Relaxed structures from a DFT study of Sn substituting for Ru at the Σ3 (112)[1-10] symmetric tilt grain boundary in CsCl-type RuAl

They can include metastable forms and reference structures, such as a clean host or a free molecule. Learned potentials proposed many of the starting structures, and made any amorphous part.

A periodic cell (Al64Ru63Sn), relaxed in r2SCAN:
128
Lattice="11.9321 0 0 0 11.9321 0 0 0 11.9321" pbc="T T T"
Ru 2.893 0 0.002
Ru 5.965 0 0
Ru 9.037 0 -0.001
Sn 11.931 0 0
Ru 11.93 2.893 0
Ru 2.992 2.994 0.001
Ru 5.965 2.98 0
Ru 8.938 2.995 0
Ru 2.978 5.966 0.001
Ru 5.965 5.966 0
Ru 8.951 5.967 0
Ru 11.931 5.966 0
Ru 2.991 8.938 0.001
Ru 8.938 8.938 0
Ru -0.001 9.04 0
Ru 5.964 8.953 0
Al 4.47 1.488 1.486
Al 7.461 1.487 1.486
Al 1.484 4.47 1.486
Al 4.481 4.48 1.487
Al 7.45 4.481 1.487
Al 10.444 4.47 1.486
Al 1.484 7.462 1.486
Al 4.481 7.452 1.487
Al 7.45 7.452 1.486
Al 10.444 7.463 1.486
Al 4.47 10.445 1.486
Al 7.461 10.445 1.486
Al 1.608 1.611 1.61
Al 10.319 1.611 1.61
Al 1.609 10.322 1.611
Al 10.32 10.321 1.609
Ru 11.929 0.001 2.893
Ru 2.993 0.001 2.992
Ru 5.966 0 2.979
Ru 8.938 0 2.994
Ru 3.023 3.025 3.026
Ru 5.966 2.982 2.984
Ru 8.906 3.026 3.026
Ru 11.93 2.994 2.994
Ru 2.981 5.966 2.983
Ru 5.965 5.966 2.979
Ru 8.949 5.966 2.984
Ru 11.931 5.966 2.98
Ru 3.023 8.907 3.025
Ru 8.906 8.907 3.026
Ru 11.931 8.939 2.994
Ru 5.966 8.95 2.983
Al 1.484 1.486 4.471
Al 4.481 1.487 4.481
Al 7.45 1.486 4.483
Al 10.444 1.487 4.472
Al 1.485 4.481 4.483
Al 4.49 4.49 4.491
Al 7.44 4.491 4.492
Al 10.444 4.481 4.483
Al 4.49 7.442 4.491
Al 7.44 7.443 4.491
Al 1.485 7.452 4.482
Al 10.444 7.453 4.483
Al 1.485 10.447 4.471
Al 4.481 10.446 4.481
Al 7.45 10.446 4.483
Al 10.444 10.446 4.472
Ru 2.978 0 5.965
Ru 5.965 0 5.966
Ru 8.951 0 5.968
Ru 11.931 0 5.966
Ru 2.982 2.983 5.965
Ru 5.965 2.979 5.966
Ru 8.947 2.983 5.968
Ru 11.931 2.979 5.966
Ru 2.978 5.966 5.966
Ru 5.965 5.966 5.966
Ru 8.951 5.966 5.967
Ru 11.931 5.966 5.966
Ru 2.982 8.95 5.965
Ru 5.964 8.954 5.966
Ru 8.947 8.95 5.968
Ru 11.931 8.954 5.966
Al 1.486 4.48 7.449
Al 4.489 4.49 7.441
Al 7.439 4.49 7.442
Al 4.49 7.442 7.441
Al 7.439 7.443 7.442
Al 1.485 7.452 7.45
Al 1.485 1.487 7.461
Al 4.48 1.487 7.45
Al 7.449 1.487 7.451
Al 10.445 1.486 7.462
Al 10.444 4.481 7.45
Al 10.444 7.452 7.45
Al 1.486 10.446 7.461
Al 4.479 10.446 7.45
Al 7.448 10.446 7.451
Al 10.445 10.446 7.462
Ru 2.991 0.001 8.939
Ru 8.936 0 8.94
Ru 3.023 3.025 8.907
Ru 5.964 2.983 8.949
Ru 8.906 3.026 8.908
Ru 11.931 2.994 8.939
Ru 2.98 5.966 8.949
Ru 8.948 5.967 8.95
Ru -0.001 8.939 8.939
Ru 3.023 8.907 8.906
Ru 8.906 8.907 8.907
Ru 5.963 8.95 8.949
Ru 0 0 9.039
Ru 5.963 0 8.954
Ru 5.964 5.966 8.954
Ru 11.931 5.966 8.953
Al 1.61 1.611 10.324
Al 10.32 1.611 10.322
Al 1.61 10.321 10.323
Al 10.321 10.321 10.323
Al 4.469 1.487 10.447
Al 7.46 1.488 10.447
Al 1.485 4.47 10.447
Al 4.479 4.481 10.446
Al 7.449 4.481 10.446
Al 10.445 4.471 10.446
Al 1.485 7.462 10.447
Al 4.479 7.452 10.446
Al 7.448 7.453 10.446
Al 10.445 7.463 10.446
Al 4.468 10.445 10.447
Al 7.459 10.445 10.446

A periodic cell (Al88Ru87Sn), relaxed in r2SCAN with the first 24 atoms held:
176
Lattice="8.4373 5.1668 0 -8.4373 5.1668 0 0 0 27.0687" pbc="T T T"
Al 1.055 0.953 0
Ru -3.164 3.517 0
Ru 1.055 3.517 0
Ru 5.273 3.517 0
Al -3.164 6.119 0
Al 1.055 6.119 0
Al 5.273 6.119 0
Ru 1.055 8.684 0
Ru -5.273 5.135 1.256
Ru -1.054 5.135 1.256
Ru 3.164 5.135 1.256
Ru 7.382 5.135 1.256
Al -1.054 2.572 1.362
Al 3.164 2.572 1.362
Al -1.055 7.739 1.362
Al 3.164 7.739 1.362
Al -1.054 2.572 25.707
Al 3.164 2.572 25.707
Al -1.055 7.739 25.707
Al 3.164 7.739 25.707
Ru -5.273 5.135 25.813
Ru -1.054 5.135 25.813
Ru 3.164 5.135 25.813
Ru 7.382 5.135 25.813
Ru 1.053 1.68 2.451
Al -3.167 4.267 2.51
Al 1.054 4.268 2.51
Al 5.271 4.267 2.513
Ru -3.165 6.847 2.452
Ru 1.053 6.847 2.452
Ru 5.271 6.845 2.452
Al 1.053 9.435 2.512
Al -1.057 0.876 3.739
Ru -5.275 3.454 3.732
Ru -1.058 3.452 3.722
Ru 3.162 3.454 3.732
Al -5.278 6.043 3.736
Al -1.056 6.043 3.738
Al 3.163 6.042 3.736
Ru -1.056 8.622 3.734
Al -3.161 2.572 4.91
Al 1.048 2.572 4.91
Ru -7.385 5.163 4.923
Ru -3.17 5.165 4.915
Ru 1.058 5.164 4.917
Ru 5.273 5.163 4.922
Al -3.167 7.74 4.914
Al 1.054 7.739 4.914
Al -1.055 4.311 6.121
Ru -1.056 1.73 6.162
Al -5.275 4.326 6.16
Al 3.165 4.326 6.159
Ru -5.281 6.908 6.153
Ru -1.057 6.906 6.156
Ru 3.169 6.909 6.153
Al -1.056 9.49 6.165
Ru -3.16 3.436 7.348
Ru 1.051 3.435 7.349
Al -3.179 6.024 7.338
Al 1.067 6.024 7.339
Al 1.049 0.85 7.359
Ru 5.273 3.439 7.358
Al 5.277 6.017 7.358
Ru 1.054 8.606 7.356
Ru -1.056 5.16 8.513
Al -1.054 2.582 8.598
Al 3.152 2.605 8.592
Ru -5.275 5.182 8.586
Ru 3.165 5.181 8.586
Ru 7.382 5.157 8.61
Al -1.054 7.764 8.602
Al 3.177 7.773 8.592
Ru 1.049 1.719 9.788
Al -3.135 4.313 9.761
Al 1.027 4.312 9.76
Al 5.277 4.301 9.789
Ru -3.173 6.899 9.767
Ru 1.066 6.898 9.766
Ru 5.281 6.886 9.788
Al 1.053 9.467 9.787
Al -1.052 5.998 10.83
Al -1.053 0.867 11.023
Ru -5.208 3.537 11.029
Ru 3.1 3.537 11.029
Al -5.273 6.098 11.008
Al 3.169 6.098 11.008
Ru -1.054 3.476 11.06
Ru -1.054 8.568 11.164
Al -3.324 7.823 12.087
Al 1.216 7.822 12.087
Al -3.158 2.601 12.173
Al 1.049 2.6 12.173
Ru -3.122 5.242 12.25
Ru 1.017 5.24 12.249
Ru -7.356 5.201 12.259
Ru 5.25 5.202 12.258
Ru -1.055 1.675 13.534
Al -1.053 4.093 13.533
Al -5.223 4.28 13.533
Al 3.118 4.279 13.534
Sn -1.053 6.804 13.533
Ru -5.28 6.872 13.534
Ru 3.17 6.873 13.534
Al -1.055 9.573 13.533
Ru -7.358 5.206 14.808
Ru -3.123 5.246 14.817
Ru 1.015 5.247 14.816
Ru 5.249 5.206 14.809
Al -3.157 2.605 14.893
Al 1.049 2.606 14.893
Al -3.323 7.827 14.979
Al 1.215 7.827 14.979
Ru -1.054 8.572 15.903
Al -1.054 0.87 16.046
Ru -5.208 3.539 16.037
Ru -1.054 3.48 16.006
Ru 3.1 3.539 16.037
Al -5.274 6.101 16.059
Al 3.167 6.101 16.059
Al -1.053 6.001 16.237
Ru 1.048 1.722 17.279
Al -3.135 4.316 17.306
Al 1.027 4.316 17.305
Al 5.277 4.304 17.278
Ru -3.174 6.902 17.3
Ru 1.065 6.902 17.3
Ru 5.28 6.889 17.279
Al 1.054 9.471 17.279
Al -1.055 2.585 18.469
Al 3.151 2.608 18.476
Ru -5.273 5.184 18.481
Ru 3.166 5.184 18.48
Ru 7.383 5.161 18.457
Al -1.055 7.767 18.465
Al 3.176 7.776 18.476
Ru -1.055 5.163 18.554
Al 1.05 0.852 19.709
Ru -3.161 3.438 19.719
Ru 1.049 3.438 19.718
Ru 5.272 3.441 19.709
Al -3.178 6.025 19.73
Al 1.069 6.026 19.729
Al 5.278 6.019 19.709
Ru 1.053 8.608 19.711
Ru -1.054 1.732 20.907
Al -5.277 4.328 20.908
Al -1.057 4.313 20.947
Al 3.163 4.327 20.908
Ru -5.28 6.91 20.915
Ru -1.055 6.908 20.912
Ru 3.17 6.91 20.915
Al -1.057 9.492 20.903
Ru -7.386 5.164 22.146
Ru 5.272 5.163 22.146
Al -3.16 2.573 22.158
Al 1.049 2.573 22.158
Ru -3.171 5.166 22.153
Ru 1.056 5.165 22.151
Al -3.166 7.741 22.154
Al 1.055 7.741 22.154
Al -1.058 0.876 23.328
Ru -5.274 3.455 23.337
Ru -1.056 3.452 23.347
Ru 3.163 3.455 23.337
Al -5.279 6.044 23.333
Al -1.058 6.043 23.33
Al 3.163 6.043 23.332
Ru -1.056 8.621 23.335
Ru 1.052 1.68 24.619
Al -3.166 4.268 24.559
Al 1.055 4.268 24.558
Al 5.272 4.268 24.555
Ru -3.166 6.847 24.617
Ru 1.052 6.847 24.618
Ru 5.271 6.845 24.617
Al 1.054 9.435 24.556

A periodic cell (Al88Ru87Sn), relaxed in r2SCAN with the first 24 atoms held:
176
Lattice="8.4373 5.1668 0 -8.4373 5.1668 0 0 0 27.0687" pbc="T T T"
Al 1.055 0.953 0
Ru -3.164 3.517 0
Ru 1.055 3.517 0
Ru 5.273 3.517 0
Al -3.164 6.119 0
Al 1.055 6.119 0
Al 5.273 6.119 0
Ru 1.055 8.684 0
Ru -5.273 5.135 1.256
Ru -1.054 5.135 1.256
Ru 3.164 5.135 1.256
Ru 7.382 5.135 1.256
Al -1.054 2.572 1.362
Al 3.164 2.572 1.362
Al -1.055 7.739 1.362
Al 3.164 7.739 1.362
Al -1.054 2.572 25.707
Al 3.164 2.572 25.707
Al -1.055 7.739 25.707
Al 3.164 7.739 25.707
Ru -5.273 5.135 25.813
Ru -1.054 5.135 25.813
Ru 3.164 5.135 25.813
Ru 7.382 5.135 25.813
Ru 1.052 1.674 2.454
Al -3.161 4.262 2.513
Al 1.049 4.262 2.511
Al 5.272 4.264 2.515
Ru -3.171 6.844 2.451
Ru 1.057 6.843 2.452
Ru 5.273 6.84 2.454
Al 1.054 9.43 2.515
Al -1.057 0.867 3.746
Ru -5.271 3.448 3.731
Ru -1.054 3.435 3.738
Ru 3.159 3.448 3.731
Al -5.278 6.036 3.743
Al -1.057 6.019 3.705
Al 3.166 6.037 3.742
Ru -1.056 8.612 3.735
Al -3.162 2.56 4.919
Al 1.052 2.559 4.921
Ru -7.384 5.153 4.927
Ru -3.164 5.151 4.92
Ru 1.055 5.151 4.919
Ru 5.275 5.154 4.929
Al -3.178 7.732 4.91
Al 1.068 7.732 4.911
Ru -1.054 6.875 6.087
Ru -1.054 1.713 6.173
Al -5.266 4.31 6.159
Al -1.054 4.296 6.162
Al 3.158 4.31 6.159
Ru -5.276 6.89 6.164
Ru 3.169 6.89 6.164
Al -1.053 9.474 6.178
Al -3.133 6.018 7.346
Al 1.027 6.017 7.345
Al 1.057 0.832 7.37
Ru -3.16 3.417 7.36
Ru 1.054 3.418 7.36
Ru 5.262 3.427 7.356
Al 5.276 5.999 7.372
Ru 1.07 8.593 7.357
Al -1.053 7.68 8.41
Al -1.052 2.565 8.608
Al 3.166 2.595 8.612
Ru -1.052 5.149 8.592
Ru -5.203 5.191 8.576
Ru 3.098 5.191 8.576
Al 3.168 7.762 8.612
Ru 7.385 5.099 8.679
Al 5.104 4.336 9.7
Al 1.23 9.502 9.701
Ru 1.06 1.697 9.799
Al -3.147 4.28 9.784
Al 1.044 4.28 9.785
Ru -3.103 6.918 9.834
Ru 0.999 6.919 9.832
Ru 5.273 6.863 9.8
Al -1.052 1.036 11.034
Al -1.051 5.877 11.029
Al -5.283 6.025 11.027
Al 3.179 6.025 11.027
Ru -5.245 3.456 11.08
Ru -1.052 3.465 11.087
Ru 3.141 3.456 11.08
Sn -1.053 8.619 11.078
Al -3.151 2.528 12.19
Al 1.046 2.529 12.189
Ru -7.461 5.079 12.223
Ru 5.357 5.077 12.224
Ru -3.162 5.146 12.273
Ru 1.058 5.147 12.273
Al -3.356 7.63 12.278
Al 1.249 7.631 12.276
Al -5.289 4.217 13.539
Al 3.182 4.217 13.54
Ru -1.054 6.953 13.475
Ru -1.053 1.702 13.558
Al -1.052 4.295 13.564
Ru -5.359 6.794 13.567
Ru 3.251 6.794 13.567
Al -1.052 9.526 13.773
Ru -7.355 5.254 14.849
Ru -3.177 5.259 14.802
Ru 1.069 5.26 14.804
Ru 5.248 5.252 14.849
Al -3.142 2.659 14.911
Al 1.036 2.66 14.911
Al -3.173 7.821 14.932
Al 1.066 7.823 14.931
Ru -5.256 3.518 16.006
Ru -1.053 3.532 16.008
Ru 3.151 3.518 16.006
Al -1.054 6.095 16.025
Al -1.053 0.929 16.073
Al -5.265 6.102 16.096
Al 3.159 6.102 16.096
Ru -1.053 8.657 16.069
Ru 1.05 1.754 17.292
Al -3.16 4.331 17.288
Al 1.056 4.332 17.288
Al 5.265 4.332 17.29
Ru -3.155 6.913 17.294
Ru 1.048 6.914 17.293
Ru 5.28 6.92 17.292
Al 1.068 9.5 17.29
Al -1.055 2.629 18.473
Al 3.164 2.623 18.469
Ru -5.269 5.198 18.489
Ru -1.053 5.205 18.473
Ru 3.162 5.198 18.489
Ru 7.384 5.199 18.482
Al -1.055 7.786 18.501
Al 3.164 7.789 18.468
Al 1.056 0.871 19.717
Ru -3.166 3.456 19.713
Ru 1.054 3.455 19.713
Ru 5.268 3.456 19.715
Al -3.16 6.037 19.723
Al 1.054 6.036 19.722
Al 5.274 6.037 19.718
Ru 1.058 8.623 19.715
Ru -1.054 1.755 20.911
Al -5.273 4.339 20.915
Al -1.056 4.34 20.906
Al 3.161 4.339 20.915
Ru -5.273 6.922 20.91
Ru -1.054 6.919 20.921
Ru 3.165 6.922 20.91
Al -1.056 9.504 20.911
Ru -7.385 5.174 22.146
Ru -3.164 5.173 22.149
Ru 1.052 5.173 22.15
Ru 5.272 5.174 22.147
Al -3.164 2.583 22.155
Al 1.055 2.583 22.155
Al -3.165 7.749 22.156
Al 1.056 7.75 22.156
Al -1.057 0.883 23.33
Ru -5.273 3.462 23.339
Ru -1.055 3.46 23.336
Ru 3.164 3.461 23.339
Al -1.058 6.048 23.336
Al -5.276 6.051 23.329
Al 3.162 6.051 23.329
Ru -1.055 8.628 23.339
Ru 1.053 1.683 24.617
Al -3.164 4.272 24.557
Al 1.054 4.272 24.558
Al 5.273 4.273 24.556
Ru -3.166 6.851 24.618
Ru 1.054 6.851 24.618
Ru 5.272 6.85 24.618
Al 1.054 9.439 24.556

A periodic cell (Al88Ru87Sn), relaxed in r2SCAN with the first 24 atoms held:
176
Lattice="8.4373 5.1668 0 -8.4373 5.1668 0 0 0 27.0687" pbc="T T T"
Al 1.055 0.953 0
Ru -3.164 3.517 0
Ru 1.055 3.517 0
Ru 5.273 3.517 0
Al -3.164 6.119 0
Al 1.055 6.119 0
Al 5.273 6.119 0
Ru 1.055 8.684 0
Ru -5.273 5.135 1.256
Ru -1.054 5.135 1.256
Ru 3.164 5.135 1.256
Ru 7.382 5.135 1.256
Al -1.054 2.572 1.362
Al 3.164 2.572 1.362
Al -1.055 7.739 1.362
Al 3.164 7.739 1.362
Al -1.054 2.572 25.707
Al 3.164 2.572 25.707
Al -1.055 7.739 25.707
Al 3.164 7.739 25.707
Ru -5.273 5.135 25.813
Ru -1.054 5.135 25.813
Ru 3.164 5.135 25.813
Ru 7.382 5.135 25.813
Ru 5.271 6.852 2.448
Ru 1.053 1.687 2.454
Al -3.165 4.278 2.515
Al 1.054 4.276 2.511
Al 5.272 4.275 2.515
Ru -3.165 6.854 2.453
Ru 1.052 6.854 2.454
Al 1.052 9.442 2.51
Al -1.061 0.887 3.737
Ru -5.278 3.468 3.727
Ru -1.054 3.466 3.73
Ru 3.162 3.466 3.732
Al -5.275 6.056 3.742
Al -1.058 6.055 3.741
Al 3.164 6.054 3.738
Ru -1.055 8.632 3.733
Al -3.167 2.578 4.885
Al 1.055 2.591 4.917
Ru -7.388 5.182 4.917
Ru -3.166 5.183 4.927
Ru 1.057 5.181 4.918
Ru 5.272 5.173 4.928
Al -3.166 7.756 4.917
Al 1.053 7.757 4.918
Ru -1.056 1.763 6.152
Al 3.164 4.346 6.165
Al -5.289 4.352 6.152
Al -1.041 4.353 6.154
Ru -5.273 6.932 6.163
Ru -1.057 6.933 6.162
Ru 3.164 6.929 6.153
Al -1.057 9.514 6.166
Al 1.048 0.876 7.345
Ru -3.165 3.457 7.293
Al 1.06 6.043 7.346
Ru 1.058 3.463 7.362
Ru 5.273 3.457 7.367
Al 5.274 6.037 7.353
Al -3.163 6.053 7.373
Ru 1.052 8.629 7.362
Al -1.088 2.649 8.583
Al 3.173 2.635 8.609
Ru -5.283 5.216 8.586
Ru -1.046 5.214 8.589
Ru 3.167 5.21 8.595
Ru 7.38 5.21 8.596
Al -1.062 7.801 8.609
Al 3.198 7.816 8.584
Al -3.164 4.278 9.62
Ru 0.988 1.804 9.755
Al 5.274 4.323 9.786
Al 1.052 4.37 9.795
Ru 5.274 6.918 9.784
Ru 1.122 6.971 9.757
Al 1.06 9.537 9.795
Ru -3.164 6.877 9.893
Al -5.445 6.178 10.912
Al -0.881 6.179 10.913
Al -1.057 0.947 11.013
Al 3.169 6.113 11.012
Ru 3.147 3.53 11.069
Ru -5.213 3.582 11.114
Ru -1.115 3.583 11.114
Ru -1.037 8.697 11.07
Al -3.163 2.493 12.184
Al 1.025 2.662 12.161
Sn -3.164 5.273 12.249
Al 1.086 7.83 12.162
Al -3.164 7.984 12.198
Ru 5.274 5.241 12.273
Ru -7.386 5.265 12.287
Ru 1.06 5.264 12.287
Ru -1.056 1.655 13.542
Al 3.154 4.226 13.539
Ru -5.257 6.805 13.491
Ru -1.072 6.804 13.49
Ru 3.164 6.823 13.541
Al -1.044 9.391 13.539
Al -0.948 4.178 13.649
Al -5.378 4.18 13.651
Ru 5.273 5.146 14.81
Ru -7.411 5.155 14.839
Ru 1.082 5.154 14.839
Al 1.08 2.536 14.894
Al -3.164 2.554 14.921
Ru -3.163 5.137 14.855
Al -3.164 7.7 14.914
Al 1.031 7.703 14.894
Ru -5.295 3.424 16.034
Ru -1.033 3.423 16.034
Ru 3.171 3.443 15.996
Al -5.275 6.015 16.04
Al -1.052 6.015 16.04
Ru -1.061 8.61 15.995
Al -1.068 0.856 16.06
Al 3.177 6.023 16.058
Ru 1.061 1.671 17.282
Al -3.164 4.249 17.276
Al 1.061 4.249 17.301
Al 5.274 4.248 17.288
Ru -3.164 6.838 17.288
Ru 1.048 6.838 17.282
Ru 5.272 6.838 17.294
Al 1.049 9.416 17.3
Al -1.052 2.558 18.476
Al 3.165 2.561 18.462
Ru -5.274 5.14 18.478
Ru -1.056 5.139 18.478
Ru 3.165 5.137 18.475
Ru 7.381 5.137 18.476
Al -1.057 7.729 18.461
Al 3.159 7.725 18.476
Al 1.052 0.816 19.713
Ru -3.166 3.403 19.707
Ru 1.055 3.399 19.715
Ru 5.272 3.4 19.708
Al -3.165 5.984 19.714
Al 1.056 5.982 19.713
Al 5.273 5.981 19.719
Ru 1.051 8.566 19.715
Ru -1.056 1.711 20.91
Al -5.276 4.296 20.907
Al -1.057 4.296 20.907
Al 3.164 4.298 20.905
Ru -5.275 6.879 20.907
Ru -1.055 6.879 20.907
Ru 3.163 6.878 20.91
Al -1.059 9.464 20.905
Ru -7.385 5.14 22.144
Ru -3.166 5.141 22.144
Ru 1.052 5.139 22.144
Ru 5.271 5.138 22.146
Al -3.166 2.55 22.152
Al 1.053 2.548 22.156
Al -3.166 7.716 22.153
Al 1.054 7.715 22.156
Al -1.058 0.859 23.329
Ru -5.274 3.439 23.336
Ru -1.057 3.438 23.335
Ru 3.163 3.438 23.334
Al -5.277 6.027 23.328
Al -1.057 6.027 23.327
Al 3.161 6.027 23.329
Ru -1.057 8.604 23.334
Ru 1.053 1.668 24.616
Al -3.165 4.258 24.555
Al 1.054 4.256 24.555
Al 5.272 4.257 24.557
Ru -3.166 6.836 24.616
Ru 1.052 6.835 24.617
Ru 5.271 6.837 24.616
Al 1.053 9.423 24.555

A slab (Al88Ru87Sn, net moment 5.3 μB), relaxed in r2SCAN with the first 24 atoms held:
176
Lattice="8.4373 5.1668 0 -8.4373 5.1668 0 0 0 38.54" pbc="T T F"
Al -1.054 2.571 17.3
Al 3.165 2.571 17.3
Al -1.054 7.738 17.3
Al 3.165 7.738 17.3
Ru -5.272 5.135 17.399
Ru -1.054 5.135 17.399
Ru 3.165 5.136 17.399
Ru 7.383 5.135 17.399
Al 1.055 0.956 18.665
Ru -3.163 3.521 18.657
Ru 1.055 3.522 18.657
Ru 5.274 3.521 18.657
Al -3.163 6.123 18.665
Al 1.055 6.123 18.665
Al 5.274 6.123 18.665
Ru 1.055 8.688 18.657
Ru -5.272 5.139 19.915
Ru -1.054 5.139 19.915
Ru 3.165 5.139 19.915
Ru 7.383 5.139 19.915
Al -1.054 2.576 20.02
Al 3.165 2.576 20.02
Al -1.054 7.743 20.02
Al 3.165 7.743 20.02
Al 1.01 2.392 6.475
Ru -3.161 5.275 6.451
Al 1.098 7.558 6.476
Al -3.164 2.796 6.586
Ru -7.403 5.018 6.578
Ru 1.081 5.018 6.577
Al -3.164 7.82 6.595
Ru -5.323 3.516 7.537
Ru -1.007 3.515 7.538
Ru 3.086 3.496 7.544
Ru -0.977 8.664 7.545
Al -1.078 0.933 7.662
Al -5.228 6.078 7.659
Al -1.095 6.078 7.659
Al 3.19 6.101 7.663
Al 5.274 4.335 8.793
Al -3.163 4.364 8.842
Ru 5.274 6.92 8.822
Ru 1.06 1.682 8.864
Ru 1.052 6.849 8.864
Ru -3.162 6.941 8.903
Al 1.042 4.27 8.954
Al 1.067 9.437 8.955
Al -1.041 2.604 10.024
Al 3.152 2.61 10.036
Ru 3.186 5.178 10.041
Ru 7.36 5.179 10.042
Al -1.039 7.777 10.036
Al 3.153 7.77 10.025
Ru -5.266 5.179 10.079
Ru -1.061 5.18 10.08
Al 1.042 0.84 11.296
Ru -3.164 3.446 11.269
Ru 1.052 3.419 11.307
Ru 5.274 3.453 11.259
Al -3.163 6.031 11.307
Al 1.069 6.007 11.296
Al 5.273 6.029 11.285
Ru 1.057 8.586 11.306
Ru -1.06 1.731 12.48
Al -5.269 4.311 12.501
Al -1.059 4.312 12.502
Al 3.169 4.319 12.483
Ru -5.279 6.896 12.482
Ru -1.048 6.896 12.483
Ru 3.17 6.898 12.481
Al -1.06 9.485 12.484
Al -3.164 2.573 13.726
Al 1.05 2.562 13.744
Ru -7.386 5.154 13.729
Ru -3.165 5.16 13.727
Ru 1.057 5.154 13.729
Ru 5.273 5.159 13.725
Al -3.163 7.738 13.719
Al 1.059 7.729 13.744
Al -1.057 0.873 14.909
Ru -5.274 3.448 14.926
Ru -1.054 3.448 14.926
Ru 3.166 3.448 14.917
Al -5.276 6.039 14.91
Al -1.056 6.039 14.909
Al 3.163 6.039 14.909
Ru -1.056 8.616 14.917
Al -3.165 4.266 16.14
Al 1.057 4.266 16.141
Al 5.273 4.265 16.14
Al 1.052 9.434 16.141
Ru 1.054 1.68 16.207
Ru -3.165 6.844 16.199
Ru 1.053 6.846 16.207
Ru 5.272 6.846 16.203
Ru 1.054 1.69 21.119
Ru -3.164 6.855 21.118
Ru 1.054 6.856 21.119
Ru 5.272 6.856 21.118
Al -3.164 4.275 21.175
Al 1.055 4.277 21.178
Al 5.273 4.276 21.177
Al 1.054 9.444 21.177
Al -1.057 0.877 22.401
Ru -5.273 3.457 22.394
Ru -1.055 3.456 22.394
Ru 3.163 3.457 22.397
Al -5.276 6.044 22.4
Al -1.055 6.044 22.401
Al 3.164 6.043 22.401
Ru -1.054 8.625 22.396
Al -3.163 2.581 23.59
Al 1.053 2.584 23.591
Ru -7.384 5.172 23.595
Ru -3.165 5.17 23.591
Ru 1.056 5.172 23.596
Ru 5.274 5.17 23.597
Al -3.163 7.748 23.59
Al 1.057 7.75 23.592
Ru -1.055 1.734 24.827
Al -5.273 4.317 24.818
Al -1.055 4.317 24.817
Al 3.163 4.32 24.83
Ru -5.276 6.903 24.823
Ru -1.051 6.903 24.824
Ru 3.167 6.901 24.826
Al -1.053 9.486 24.83
Al 1.053 0.862 26.036
Ru -3.163 3.441 26.044
Ru 1.051 3.443 26.048
Ru 5.274 3.441 26.045
Al -3.163 6.025 26.018
Al 1.059 6.029 26.036
Al 5.274 6.023 26.035
Ru 1.06 8.61 26.048
Ru -5.269 5.166 27.242
Ru -1.056 5.167 27.24
Al -1.057 2.59 27.259
Al 3.154 2.591 27.251
Ru 3.162 5.17 27.267
Ru 7.388 5.17 27.267
Al -1.042 7.758 27.252
Al 3.169 7.757 27.258
Ru -3.163 6.911 28.443
Ru 1.045 1.736 28.474
Al -3.162 4.333 28.497
Al 1.047 4.334 28.511
Al 5.275 4.329 28.493
Ru 1.066 6.903 28.474
Ru 5.274 6.901 28.47
Al 1.066 9.501 28.51
Al -5.264 6.031 29.608
Al -1.062 6.03 29.607
Al -1.06 0.86 29.68
Ru -5.256 3.459 29.687
Ru -1.069 3.459 29.688
Ru 3.158 3.453 29.678
Al 3.171 6.026 29.68
Ru -1.047 8.62 29.679
Al -3.162 2.64 30.87
Al 1.054 2.699 30.878
Al -3.163 7.833 30.86
Al 1.059 7.866 30.879
Ru 5.274 5.198 30.987
Ru -7.319 5.285 31.016
Ru -3.164 5.302 30.992
Ru 0.99 5.285 31.017
Al 3.126 4.25 32.031
Ru -5.271 6.796 31.989
Ru -1.056 6.795 31.985
Al -1.017 9.415 32.032
Ru -0.976 1.665 32.083
Al -5.208 4.176 32.081
Al -1.12 4.176 32.083
Ru 3.091 6.833 32.083
Sn 5.277 6.55 33.449
